Relaxed structures from a DFT study of a free-standing (110) film of 6 cation layers cut from tetragonal (P42/nmc) ZrO2; indexed on a 3.6 × 3.6 × 5.2 Å cell, with 2 × (O added as a peroxide) on each face per 26 Å² cell

They can include metastable forms, forms that only their symmetry keeps from distorting, and reference structures, such as a clean host or a free molecule. Many lattices were held, and may come from another functional. Learned potentials proposed many of the starting structures, and made any amorphous part.

A film (28 O and 12 Zr atoms), relaxed in r2SCAN+rVV10:
40
Lattice="5.0837 0 0 0 5.2038 0 0 0 28.6" pbc="T T F"
O 0.517 0.527 7.002
O 3.058 2.063 7.002
O 2.037 3.129 7.002
O 4.58 4.664 7.003
Zr 0.006 2.597 7.959
Zr 2.547 5.199 7.959
O 3.854 1.057 9.212
O 1.312 1.535 9.212
O 3.784 3.658 9.213
O 1.242 4.137 9.212
Zr 2.548 2.596 10.486
Zr 0.004 5.198 10.486
O 1.27 1.031 11.76
O 3.812 1.555 11.759
O 1.282 3.633 11.759
O 3.824 4.157 11.76
Zr 0.005 2.594 13.029
Zr 2.546 5.196 13.029
O 3.818 1.029 14.3
O 1.276 1.554 14.3
O 3.818 3.631 14.301
O 1.276 4.156 14.3
Zr 2.547 2.593 15.571
Zr 0.004 5.195 15.571
O 1.282 1.029 16.841
O 3.824 1.553 16.84
O 1.27 3.631 16.84
O 3.812 4.155 16.841
Zr 0.005 2.593 18.114
Zr 2.547 5.195 18.114
O 3.783 1.053 19.387
O 1.242 1.531 19.388
O 3.854 3.655 19.389
O 1.312 4.133 19.388
Zr 2.548 2.592 20.641
Zr 0.006 5.194 20.641
O 2.037 0.523 21.598
O 4.58 2.058 21.598
O 0.517 3.125 21.598
O 3.058 4.66 21.598
